Relaxed structures from a DFT study of N on O's site in a stack of amorphous HfO2 between Ru(0001) electrodes

They can include metastable forms and reference structures, such as a clean host or a free molecule. Learned potentials proposed many of the starting structures, and made any amorphous part.

A periodic cell (Hf43NO85Ru75), relaxed in r2SCAN:
204
Lattice="9.7515 0 0 0.3751 9.7442 0 0.8912 0.2495 27.3937" pbc="T T T"
Ru 9.453 0.341 0.02
Ru 2.308 0.979 0.023
Ru 7.558 2.305 0.024
Ru 5.755 4.191 0.005
Ru 8.298 4.822 0.035
Ru 9.064 7.412 0.006
Ru 0.392 2.846 0.081
Ru 3.82 0.507 2.027
Ru 6.433 1.162 2.021
Ru 4.559 3.116 2.018
Ru 2.692 5.09 1.971
Ru 5.304 5.745 1.987
Ru 7.93 6.36 2.026
Ru 0.817 7.004 2.008
Ru 3.448 7.664 1.989
Ru 6.077 8.315 1.984
Ru 8.682 8.956 2.043
Ru 1.574 9.608 2.042
Ru 9.065 1.801 2.107
Ru 1.935 2.459 2.12
Ru 7.2 3.746 2.126
Ru 9.827 4.424 2.087
Ru 5.674 4.236 4.147
Ru 9.435 0.283 4.21
Ru 2.327 0.935 4.197
Ru 4.949 1.589 4.169
Ru 7.565 2.214 4.194
Ru 0.437 2.892 4.199
Ru 3.061 3.589 4.162
Ru 8.328 4.864 4.182
Ru 1.216 5.516 4.182
Ru 3.816 6.153 4.167
Ru 6.433 6.809 4.173
Ru 9.077 7.452 4.186
Ru 1.946 8.093 4.191
Ru 4.576 8.744 4.176
Ru 7.182 9.389 4.179
Ru 3.807 0.492 6.341
Ru 6.44 1.159 6.344
Ru 1.945 2.463 6.303
Ru 4.563 3.12 6.264
Ru 7.163 3.741 6.265
Ru 9.816 4.408 6.312
Ru 2.69 5.072 6.32
Ru 5.312 5.715 6.338
Ru 7.946 6.338 6.314
Ru 3.439 7.66 6.326
Ru 6.04 8.318 6.345
Ru 1.55 9.607 6.348
Ru 9.062 1.802 6.351
Ru 0.812 7.015 6.361
Ru 8.668 8.959 6.369
Ru 3.119 3.557 8.298
Ru 5.671 4.179 8.343
Ru 8.295 4.791 8.309
Ru 2.31 0.971 8.439
Ru 4.946 1.681 8.357
Ru 7.52 2.282 8.377
Ru 0.516 2.869 8.363
Ru 6.492 6.823 8.399
Ru 9.043 7.394 8.386
Ru 1.944 8.119 8.381
Ru 4.509 8.734 8.44
Ru 7.095 9.463 8.425
Ru 9.409 0.23 8.479
Ru 1.181 5.479 8.454
Ru 3.799 6.12 8.491
O 1.577 2.077 10.169
O 8.688 3.417 10.295
O 7.59 7.079 10.281
O 6.416 0.253 10.523
O 1.194 5.224 10.638
O 9.161 0.163 10.841
O 3.63 5.846 10.777
Hf 8.828 5.449 10.884
Hf 2.061 7.232 10.922
Hf 5.584 6.29 11.011
Hf 4.43 0.138 11.125
Hf 2.727 3.709 11.129
Hf 9.647 2.025 11.316
O 6.88 4.876 11.505
Hf 8.053 8.712 11.523
O 4.05 2.07 11.599
O 9.84 7.315 11.618
O 2.941 8.966 11.732
O 5.768 8.129 11.824
O 1.22 3.151 12.357
O 9.036 4.88 12.926
O 3.52 4.12 12.95
O 5.285 6 13.118
O 2.162 6.929 13.12
O 7.874 7.097 13.067
O 4.475 0.181 13.348
O 9.188 1.755 13.411
O 7.602 9.501 13.418
Hf 7.042 4.839 13.562
Hf 9.933 6.595 13.649
Hf 4.409 2.349 13.706
O 6.266 3.049 13.72
Hf 2.843 9.153 13.799
Hf 6.097 7.948 13.905
O 2.324 1.458 14.028
Hf 3.474 5.729 14.328
Hf 0.91 2.842 14.381
O 10.468 8.75 14.42
O 1.435 4.922 14.488
O 4.142 7.742 14.55
Hf 8.428 0.522 14.832
O 6.752 6.158 15.111
O 4.27 4.175 15.333
O 8.997 3.92 15.51
O 4.478 1.543 15.674
O 9.483 6.639 15.67
O 6.284 8.686 15.866
O 2.722 9.235 16.046
O 9.983 1.468 16.053
O 7.37 1.503 16.233
O 2.5 6.376 16.314
O 1.982 3.238 16.458
Hf 0.793 5.058 16.496
Hf 1.044 8.234 16.535
O 8.788 8.859 16.467
Hf 4.643 9.546 16.65
Hf 7.348 7.059 16.801
Hf 4.06 3.099 16.954
Hf 7.966 3.282 17.127
O 5.994 3.445 17.668
N 5.324 6.662 17.661
O 7.758 5.307 17.77
Hf 1.025 1.878 17.897
O 4.439 7.812 17.879
Hf 7.561 0.226 18.002
O 0.832 6.528 18.038
O 5.558 0.577 18.107
O 3.123 1.421 18.13
O 9.917 3.871 18.068
O 0.956 9.545 18.163
O 3.74 4.404 18.494
Hf 3.044 6.346 18.47
O 8.507 1.942 18.565
O 7.54 8.101 18.573
Hf 5.864 5.108 18.941
Hf 4.491 0.923 19.814
Hf 9.601 5.506 19.752
O 2.469 7.718 19.839
O 1.75 5.077 20.117
O 4.358 6.169 20.124
O 8.641 9.753 20.14
O 7.35 6.084 20.158
Hf 1.012 9.042 20.221
O 0.727 1.577 20.324
O 5.608 8.856 20.434
O 8.563 3.929 20.462
O 9.547 7.432 20.457
O 6.238 1.545 20.74
O 5.637 4.105 20.707
Hf 7.476 8.037 20.723
O 3.284 9.795 20.753
Hf 8.367 1.998 20.886
O 3.657 2.516 20.901
Hf 3.365 4.602 21.252
Hf 4.037 7.85 21.313
Hf 7.089 5.058 21.962
Hf 2.056 1.492 22.056
O 6.004 6.923 22.126
O 1.309 9.317 22.207
O 2.967 6.311 22.348
Hf 5.38 2.499 22.36
O 8.934 5.726 22.437
O 7.365 3.077 22.525
O 2.033 3.503 22.625
O 7.764 8.645 22.749
O 8.989 1.352 22.776
O 4.77 4.316 22.95
O 4.015 1.187 22.994
O 4.142 8.37 23.323
Hf 9.484 9.16 23.577
O 10.415 7.44 24.028
O 1.77 1.34 24.132
O 6.987 5.403 24.066
Hf 6.234 7.53 24.096
Hf 2.694 6.941 24.239
Hf 8.048 2.284 24.448
O 9.414 3.745 24.436
Hf 9.172 5.844 24.408
O 6.026 2.422 24.469
Hf 3.561 0.259 24.749
Hf 1.695 3.32 24.681
Hf 5.379 4.388 24.991
O 1.646 5.389 25.027
O 4.63 6.364 25.019
O 8.503 0.446 25.189
O 7.982 7.417 25.172
O 5.717 9.14 25.233
O 3.602 3.545 25.282
O 2.632 8.615 25.351
Ru 5.851 1.893 27.336
Ru 2.005 5.697 27.302
Ru 4.701 6.387 27.269
Ru 7.419 7.047 27.27
Ru 5.497 9.032 27.315
Ru 8.147 9.708 27.315
Ru 3.872 3.752 27.365
Ru 2.816 8.393 27.372

A periodic cell (Hf43NO85Ru75), relaxed in r2SCAN:
204
Lattice="9.7515 0 0 0.3751 9.7442 0 0.8912 0.2495 27.3937" pbc="T T T"
Ru 9.478 0.319 0.038
Ru 7.581 2.273 0.04
Ru 3.007 3.473 0.011
Ru 5.763 4.161 0.012
Ru 9.092 7.389 0.01
Ru 1.948 8.117 0.009
Ru 2.311 0.955 0.052
Ru 0.417 2.821 0.13
Ru 8.319 4.795 0.069
Ru 3.841 0.481 2.047
Ru 6.455 1.133 2.024
Ru 4.587 3.092 2.033
Ru 2.713 5.065 1.995
Ru 5.325 5.714 2.005
Ru 7.952 6.338 2.042
Ru 0.837 6.977 2.029
Ru 3.475 7.635 2.006
Ru 6.096 8.292 1.996
Ru 9.085 1.777 2.127
Ru 7.214 3.724 2.125
Ru 9.847 4.398 2.124
Ru 8.7 8.927 2.054
Ru 1.594 9.582 2.058
Ru 1.959 2.434 2.154
Ru 9.452 0.256 4.221
Ru 2.353 0.907 4.211
Ru 4.974 1.563 4.184
Ru 7.583 2.198 4.214
Ru 0.458 2.872 4.223
Ru 3.09 3.567 4.184
Ru 5.702 4.21 4.165
Ru 8.346 4.838 4.205
Ru 1.242 5.493 4.2
Ru 3.843 6.127 4.182
Ru 6.458 6.781 4.186
Ru 9.097 7.43 4.203
Ru 1.968 8.066 4.206
Ru 4.6 8.72 4.188
Ru 7.208 9.366 4.191
Ru 3.832 0.466 6.347
Ru 1.971 2.432 6.303
Ru 4.593 3.101 6.287
Ru 7.188 3.729 6.303
Ru 9.839 4.397 6.33
Ru 2.718 5.051 6.344
Ru 7.97 6.319 6.331
Ru 3.47 7.64 6.333
Ru 6.463 1.132 6.353
Ru 9.087 1.778 6.359
Ru 5.344 5.691 6.356
Ru 0.836 6.993 6.366
Ru 6.068 8.286 6.355
Ru 8.695 8.936 6.379
Ru 1.572 9.586 6.352
Ru 3.136 3.522 8.306
Ru 2.331 0.932 8.445
Ru 4.976 1.648 8.367
Ru 7.519 2.252 8.374
Ru 0.545 2.864 8.358
Ru 5.697 4.158 8.365
Ru 8.348 4.72 8.368
Ru 6.519 6.793 8.418
Ru 9.065 7.377 8.399
Ru 1.977 8.107 8.376
Ru 4.539 8.722 8.426
Ru 7.12 9.431 8.432
Ru 9.437 0.215 8.489
Ru 1.225 5.478 8.452
Ru 3.843 6.106 8.501
O 1.64 2.135 10.104
O 8.779 3.552 10.241
O 7.63 7.1 10.287
O 6.457 0.279 10.488
O 1.259 5.309 10.597
O 9.2 0.23 10.753
O 3.723 5.903 10.756
Hf 2.142 7.3 10.942
Hf 8.907 5.547 11.004
Hf 2.79 3.804 11.133
Hf 5.685 6.298 11.121
Hf 4.494 0.24 11.242
Hf 9.684 2.099 11.272
O 4.101 2.199 11.546
Hf 8.127 8.754 11.515
O 6.998 4.894 11.596
O 9.93 7.404 11.59
O 3.019 9.048 11.677
O 5.842 8.176 11.852
O 1.25 3.242 12.277
O 3.54 4.258 12.919
O 9.215 4.923 12.945
O 7.992 7.085 13.021
O 2.263 6.999 13.098
O 5.36 6.064 13.171
O 4.503 0.367 13.312
O 9.161 1.823 13.288
O 7.635 9.516 13.369
Hf 4.383 2.485 13.739
O 6.257 3.082 13.689
Hf 7.24 4.782 13.702
Hf 10.047 6.692 13.755
Hf 2.798 9.305 13.791
O 2.251 1.577 13.882
Hf 6.243 7.952 13.934
Hf 0.836 2.988 14.325
Hf 3.586 5.879 14.319
O 10.469 8.802 14.3
O 1.525 5.013 14.542
O 4.259 7.967 14.562
Hf 8.379 0.654 14.817
O 6.834 6.218 15.104
O 8.613 3.952 15.238
O 4.283 4.249 15.285
O 4.353 1.635 15.689
O 9.699 6.654 15.734
O 9.859 1.645 15.938
O 6.402 8.73 15.856
O 2.644 9.475 15.874
O 7.267 1.602 16.189
O 1.939 3.159 16.225
O 2.647 6.759 16.167
O 8.885 9.052 16.406
Hf 1.062 8.331 16.531
Hf 4.617 9.505 16.486
Hf 1.322 5.165 16.627
Hf 7.112 7.018 16.931
Hf 4.021 3.209 16.965
Hf 7.953 3.399 17.041
O 5.922 3.549 17.745
N 5.356 6.543 17.696
Hf 1.001 1.96 17.779
O 3.038 4.792 17.841
Hf 7.502 0.315 17.912
O 9.927 3.957 17.899
O 7.833 5.336 17.907
O 5.513 0.642 17.983
O 0.992 6.71 18.053
O 3.015 1.816 18.235
O 3.829 8.84 18.184
O 1.022 9.654 18.173
Hf 3.372 6.813 18.349
O 8.512 2.004 18.488
O 7.587 8.176 18.54
Hf 5.987 5.143 19.069
Hf 4.317 0.754 19.632
Hf 9.549 5.551 19.605
O 2.447 7.568 20.037
O 4.25 5.957 20.075
O 8.657 9.782 20.109
O 7.365 6.16 20.244
Hf 1.039 9.008 20.194
O 1.474 4.84 20.29
O 10.407 1.575 20.442
O 8.507 3.975 20.438
O 5.532 8.707 20.395
O 9.524 7.432 20.453
O 6.13 1.419 20.632
Hf 7.481 8.149 20.68
Hf 8.357 2.009 20.828
O 5.705 4.047 20.754
O 3.201 9.718 20.803
O 3.576 2.492 20.86
Hf 3.093 4.55 21.314
Hf 4.017 7.735 21.38
Hf 7.138 5.035 22
Hf 1.998 1.414 22.071
Hf 5.31 2.449 22.192
O 5.876 6.784 22.197
O 1.224 9.249 22.234
O 2.878 6.257 22.44
O 7.306 3.023 22.491
O 8.934 5.713 22.6
O 1.909 3.42 22.697
O 8.882 1.287 22.774
O 7.697 8.56 22.75
O 3.967 1.156 22.968
O 4.592 4.195 22.978
O 4.097 8.33 23.368
Hf 9.419 9.1 23.567
O 6.914 5.28 24.119
Hf 6.141 7.43 24.118
O 1.721 1.255 24.172
Hf 2.62 6.919 24.313
O 10.344 7.445 24.272
Hf 7.954 2.209 24.38
O 5.949 2.338 24.444
Hf 9.109 5.785 24.534
O 9.325 3.656 24.562
Hf 3.586 0.253 24.724
Hf 1.611 3.229 24.698
Hf 5.248 4.261 24.905
O 1.63 5.306 25.07
O 4.561 6.283 25.054
O 8.422 0.399 25.188
O 7.863 7.325 25.227
O 5.693 9.08 25.256
O 3.52 3.346 25.366
O 2.679 8.606 25.413
Ru 2.02 5.657 27.322
Ru 4.715 6.339 27.286
Ru 7.429 7.018 27.295
Ru 5.51 9.006 27.328
Ru 8.163 9.68 27.314
Ru 5.883 1.87 27.351

A periodic cell (Hf43NO85Ru75), relaxed in r2SCAN:
204
Lattice="9.7515 0 0 0.3751 9.7442 0 0.8912 0.2495 27.3937" pbc="T T T"
Ru 9.433 0.286 0.034
Ru 7.533 2.241 0.045
Ru 2.963 3.441 0.005
Ru 5.719 4.128 0.018
Ru 9.045 7.356 0.012
Ru 1.908 8.088 0.007
Ru 2.276 0.923 0.058
Ru 0.374 2.79 0.125
Ru 8.276 4.762 0.066
Ru 6.409 1.102 2.031
Ru 4.539 3.061 2.037
Ru 2.67 5.031 1.994
Ru 5.28 5.681 2.012
Ru 7.907 6.304 2.043
Ru 0.794 6.944 2.028
Ru 3.428 7.602 2.009
Ru 6.051 8.258 2.001
Ru 3.797 0.447 2.052
Ru 9.037 1.745 2.127
Ru 1.913 2.405 2.144
Ru 7.168 3.691 2.127
Ru 9.8 4.367 2.12
Ru 8.655 8.894 2.055
Ru 1.547 9.548 2.061
Ru 9.403 0.222 4.213
Ru 2.305 0.873 4.203
Ru 4.925 1.534 4.188
Ru 7.533 2.167 4.215
Ru 0.409 2.842 4.214
Ru 3.043 3.533 4.191
Ru 5.652 4.171 4.172
Ru 8.298 4.803 4.208
Ru 1.199 5.457 4.197
Ru 3.794 6.089 4.189
Ru 6.412 6.747 4.19
Ru 9.051 7.396 4.203
Ru 1.922 8.03 4.205
Ru 4.552 8.686 4.191
Ru 7.161 9.331 4.193
Ru 3.777 0.434 6.348
Ru 1.912 2.389 6.282
Ru 4.54 3.079 6.321
Ru 7.134 3.695 6.313
Ru 9.792 4.369 6.332
Ru 7.923 6.285 6.328
Ru 3.422 7.6 6.337
Ru 1.526 9.549 6.344
Ru 6.411 1.096 6.352
Ru 9.034 1.743 6.352
Ru 2.675 5.01 6.375
Ru 5.299 5.658 6.369
Ru 0.789 6.956 6.36
Ru 6.022 8.253 6.354
Ru 8.654 8.902 6.377
Ru 0.464 2.843 8.329
Ru 2.294 0.865 8.426
Ru 4.938 1.603 8.367
Ru 7.463 2.207 8.37
Ru 3.048 3.438 8.354
Ru 5.658 4.125 8.378
Ru 8.307 4.679 8.38
Ru 6.476 6.761 8.421
Ru 9.009 7.352 8.403
Ru 1.93 8.074 8.37
Ru 4.502 8.688 8.43
Ru 7.087 9.397 8.431
Ru 9.407 0.193 8.488
Ru 1.189 5.468 8.453
Ru 3.815 6.077 8.5
O 1.757 2.314 9.975
O 8.825 3.566 10.276
O 7.682 7.12 10.275
O 6.501 0.303 10.482
O 1.296 5.335 10.598
O 9.255 0.263 10.753
O 3.755 5.93 10.775
Hf 2.18 7.34 10.938
Hf 8.951 5.566 11.002
Hf 5.725 6.33 11.123
Hf 4.542 0.274 11.242
Hf 9.785 2.127 11.247
Hf 2.871 3.886 11.155
O 4.139 2.236 11.545
Hf 8.178 8.779 11.505
O 7.038 4.926 11.601
O 9.976 7.433 11.596
O 3.054 9.093 11.673
O 5.892 8.205 11.849
O 1.334 3.256 12.267
O 3.603 4.292 12.946
O 9.27 4.942 12.943
O 8.037 7.107 13.019
O 2.317 7.03 13.101
O 5.401 6.104 13.175
O 4.557 0.396 13.308
O 9.216 1.859 13.254
O 7.685 9.541 13.359
Hf 4.433 2.508 13.748
O 6.304 3.111 13.696
Hf 7.29 4.809 13.702
Hf 10.097 6.719 13.749
Hf 2.837 9.332 13.794
O 2.296 1.601 13.884
Hf 6.292 7.983 13.934
Hf 0.882 3.02 14.315
Hf 3.636 5.914 14.339
O 10.514 8.83 14.289
O 1.574 5.042 14.539
O 4.305 8.006 14.575
Hf 8.428 0.692 14.799
O 6.877 6.243 15.102
O 8.66 3.977 15.237
O 4.331 4.279 15.3
O 4.388 1.655 15.691
O 9.741 6.68 15.726
O 9.903 1.671 15.919
O 6.443 8.754 15.863
O 2.676 9.501 15.876
O 7.304 1.628 16.171
O 1.976 3.184 16.22
O 2.685 6.783 16.171
O 8.927 9.087 16.385
Hf 1.094 8.355 16.529
Hf 4.649 9.522 16.485
Hf 1.35 5.188 16.625
Hf 7.133 7.033 16.934
Hf 4.053 3.23 16.968
Hf 7.984 3.422 17.037
O 5.956 3.565 17.743
N 5.38 6.558 17.695
Hf 1.032 1.98 17.769
O 3.065 4.811 17.845
Hf 7.53 0.334 17.89
O 9.957 3.975 17.894
O 7.862 5.357 17.909
O 5.542 0.664 17.982
O 1.023 6.73 18.051
O 3.041 1.835 18.235
O 3.859 8.859 18.185
O 1.051 9.676 18.169
Hf 3.394 6.831 18.353
O 8.542 2.017 18.471
O 7.62 8.197 18.529
Hf 6.011 5.158 19.068
Hf 4.338 0.763 19.63
Hf 9.57 5.564 19.611
O 2.465 7.583 20.038
O 4.27 5.975 20.075
O 8.681 9.801 20.1
O 7.371 6.184 20.25
Hf 1.059 9.027 20.19
O 1.493 4.848 20.291
O 10.425 1.595 20.444
O 8.507 3.989 20.415
O 5.549 8.713 20.395
O 9.542 7.448 20.451
O 6.149 1.423 20.639
O 5.708 4.053 20.743
Hf 7.504 8.175 20.673
Hf 8.373 2.026 20.822
O 3.22 9.731 20.802
O 3.593 2.497 20.866
Hf 3.12 4.559 21.31
Hf 4.031 7.748 21.385
Hf 7.128 5.05 22.001
Hf 2.016 1.429 22.07
Hf 5.324 2.451 22.198
O 5.872 6.795 22.211
O 1.24 9.267 22.228
O 2.892 6.261 22.437
O 7.32 3.039 22.484
O 8.934 5.706 22.587
O 1.932 3.433 22.701
O 7.716 8.566 22.748
O 8.89 1.3 22.766
O 3.978 1.161 22.979
O 4.626 4.209 22.97
O 4.094 8.334 23.375
Hf 9.437 9.116 23.561
O 6.922 5.296 24.119
Hf 6.141 7.434 24.13
O 1.723 1.263 24.167
O 10.344 7.443 24.237
Hf 2.619 6.916 24.311
Hf 7.964 2.217 24.373
O 5.96 2.345 24.431
Hf 9.109 5.792 24.521
O 9.327 3.667 24.557
Hf 3.573 0.251 24.729
Hf 1.614 3.236 24.702
Hf 5.263 4.264 24.909
O 1.613 5.314 25.073
O 4.559 6.282 25.057
O 8.442 0.411 25.188
O 7.866 7.329 25.241
O 3.521 3.386 25.347
O 5.684 9.081 25.267
O 2.658 8.602 25.409
Ru 1.98 5.63 27.318
Ru 4.678 6.317 27.288
Ru 7.387 6.985 27.302
Ru 5.469 8.975 27.336
Ru 8.118 9.646 27.321
Ru 5.833 1.838 27.357

A periodic cell (Hf43NO85Ru75), relaxed in r2SCAN:
204
Lattice="9.7515 0 0 0.3751 9.7442 0 0.8912 0.2495 27.3937" pbc="T T T"
Ru 9.426 0.281 0.03
Ru 7.527 2.238 0.046
Ru 5.716 4.127 0.019
Ru 9.034 7.349 0.016
Ru 1.893 8.082 -0.001
Ru 2.269 0.919 0.053
Ru 0.369 2.785 0.112
Ru 8.269 4.756 0.059
Ru 3.79 0.444 2.048
Ru 6.402 1.097 2.032
Ru 4.531 3.056 2.033
Ru 2.664 5.026 1.991
Ru 5.273 5.677 2.012
Ru 7.9 6.299 2.043
Ru 0.788 6.941 2.027
Ru 3.42 7.599 2.007
Ru 6.043 8.253 1.999
Ru 9.034 1.743 2.12
Ru 1.906 2.401 2.138
Ru 7.163 3.687 2.12
Ru 9.794 4.361 2.113
Ru 8.648 8.89 2.055
Ru 1.541 9.544 2.057
Ru 9.399 0.219 4.213
Ru 2.299 0.87 4.203
Ru 4.918 1.531 4.186
Ru 7.528 2.163 4.212
Ru 0.405 2.838 4.213
Ru 3.036 3.527 4.189
Ru 5.645 4.166 4.17
Ru 8.294 4.797 4.206
Ru 1.192 5.452 4.196
Ru 3.786 6.084 4.19
Ru 6.406 6.742 4.189
Ru 9.045 7.391 4.202
Ru 1.917 8.027 4.205
Ru 4.545 8.682 4.191
Ru 7.155 9.327 4.192
Ru 3.771 0.43 6.349
Ru 6.406 1.093 6.348
Ru 1.908 2.386 6.287
Ru 4.532 3.074 6.325
Ru 7.129 3.69 6.31
Ru 9.79 4.363 6.337
Ru 7.92 6.278 6.327
Ru 3.417 7.596 6.339
Ru 1.522 9.545 6.347
Ru 9.031 1.74 6.354
Ru 2.669 5.003 6.377
Ru 5.294 5.652 6.367
Ru 0.786 6.95 6.361
Ru 6.016 8.249 6.351
Ru 8.652 8.899 6.375
Ru 0.464 2.836 8.336
Ru 2.291 0.867 8.431
Ru 4.933 1.598 8.367
Ru 7.459 2.201 8.369
Ru 3.044 3.433 8.365
Ru 5.652 4.118 8.377
Ru 8.302 4.674 8.38
Ru 6.473 6.758 8.414
Ru 9.002 7.352 8.402
Ru 1.925 8.067 8.375
Ru 4.5 8.678 8.437
Ru 7.086 9.395 8.424
Ru 9.406 0.196 8.49
Ru 1.187 5.463 8.462
Ru 3.809 6.07 8.501
O 1.751 2.323 10.012
O 8.823 3.56 10.301
O 7.703 7.139 10.254
O 6.504 0.318 10.472
O 1.3 5.322 10.62
O 9.267 0.295 10.786
O 3.748 5.907 10.795
Hf 2.199 7.334 10.939
Hf 8.952 5.568 10.97
Hf 5.702 6.364 11.091
Hf 4.542 0.262 11.222
Hf 2.896 3.862 11.203
Hf 9.796 2.152 11.295
O 7.003 4.945 11.545
Hf 8.182 8.803 11.497
O 4.16 2.208 11.602
O 9.993 7.436 11.598
O 3.06 9.09 11.68
O 5.9 8.219 11.833
O 1.36 3.256 12.322
O 9.202 4.965 12.936
O 3.636 4.242 13
O 8.02 7.148 12.984
O 2.351 7.054 13.131
O 5.4 6.099 13.159
O 4.584 0.317 13.327
O 9.264 1.903 13.337
O 7.72 9.576 13.354
Hf 7.215 4.878 13.61
Hf 10.102 6.737 13.686
Hf 4.485 2.447 13.812
O 6.357 3.126 13.755
Hf 2.896 9.276 13.814
Hf 6.292 8.011 13.925
O 2.371 1.571 13.954
O 10.528 8.85 14.287
Hf 0.976 2.983 14.384
Hf 3.613 5.838 14.416
O 1.557 5.054 14.484
O 4.325 7.926 14.654
Hf 8.509 0.65 14.809
O 6.904 6.237 15.073
O 4.342 4.199 15.342
O 9.029 4.076 15.477
O 4.415 1.541 15.729
O 9.67 6.768 15.655
O 6.511 8.771 15.839
O 2.708 9.369 15.893
O 10.03 1.621 15.982
O 7.393 1.625 16.155
O 2.644 6.523 16.277
O 2.011 3.344 16.386
O 8.965 9.079 16.428
Hf 0.934 5.189 16.527
Hf 4.675 9.381 16.544
Hf 1.1 8.345 16.568
Hf 7.141 7.022 16.923
Hf 4.072 3.144 17.015
Hf 8.015 3.371 17.099
N 5.352 6.647 17.604
O 6.028 3.476 17.673
Hf 7.525 0.294 17.911
Hf 1.036 1.97 17.887
O 7.836 5.333 17.868
O 5.534 0.614 17.997
O 9.953 3.942 18.039
O 0.968 6.633 18.036
O 3.028 1.75 18.249
O 3.824 8.763 18.237
O 1.051 9.635 18.203
O 3.724 4.615 18.398
Hf 3.331 6.744 18.382
O 8.525 1.971 18.512
O 7.613 8.168 18.543
Hf 5.852 5.115 18.93
Hf 4.341 0.755 19.651
Hf 9.553 5.492 19.706
O 2.385 7.556 20.04
O 4.358 6.18 20.149
O 8.642 9.764 20.124
O 7.261 6.133 20.196
Hf 1.004 9.002 20.214
O 1.541 4.85 20.291
O 10.415 1.603 20.4
O 8.431 3.946 20.405
O 9.497 7.411 20.462
O 5.555 8.78 20.45
O 6.15 1.473 20.634
O 5.558 4.065 20.692
Hf 7.463 8.086 20.703
Hf 8.316 1.994 20.827
O 3.188 9.731 20.783
O 3.584 2.452 20.877
Hf 3.269 4.582 21.174
Hf 3.988 7.804 21.375
Hf 6.989 5.041 21.948
Hf 2.001 1.456 22.039
Hf 5.295 2.425 22.219
O 5.913 6.872 22.214
O 1.238 9.289 22.23
O 2.944 6.231 22.411
O 7.279 3.034 22.474
O 8.855 5.663 22.48
O 2.01 3.457 22.677
O 8.887 1.31 22.761
O 7.734 8.583 22.775
O 4.724 4.245 22.943
O 3.964 1.138 22.996
O 4.073 8.323 23.398
Hf 9.449 9.13 23.581
O 6.927 5.328 24.105
O 10.342 7.392 24.086
Hf 6.159 7.462 24.142
O 1.704 1.285 24.155
Hf 2.62 6.885 24.268
Hf 7.971 2.238 24.357
Hf 9.085 5.787 24.409
O 5.966 2.353 24.459
O 9.343 3.685 24.51
Hf 1.642 3.27 24.64
Hf 3.885 9.959 24.729
Hf 5.294 4.283 24.921
O 1.594 5.33 25.092
O 4.565 6.289 25.063
O 8.458 0.444 25.204
O 7.903 7.34 25.236
O 3.528 3.446 25.326
O 5.664 9.102 25.271
O 2.575 8.572 25.395
Ru 5.823 1.835 27.349
Ru 1.973 5.63 27.32
Ru 4.671 6.318 27.285
Ru 7.383 6.979 27.297
Ru 5.458 8.975 27.333
Ru 8.109 9.642 27.325
Ru 3.844 3.69 27.39
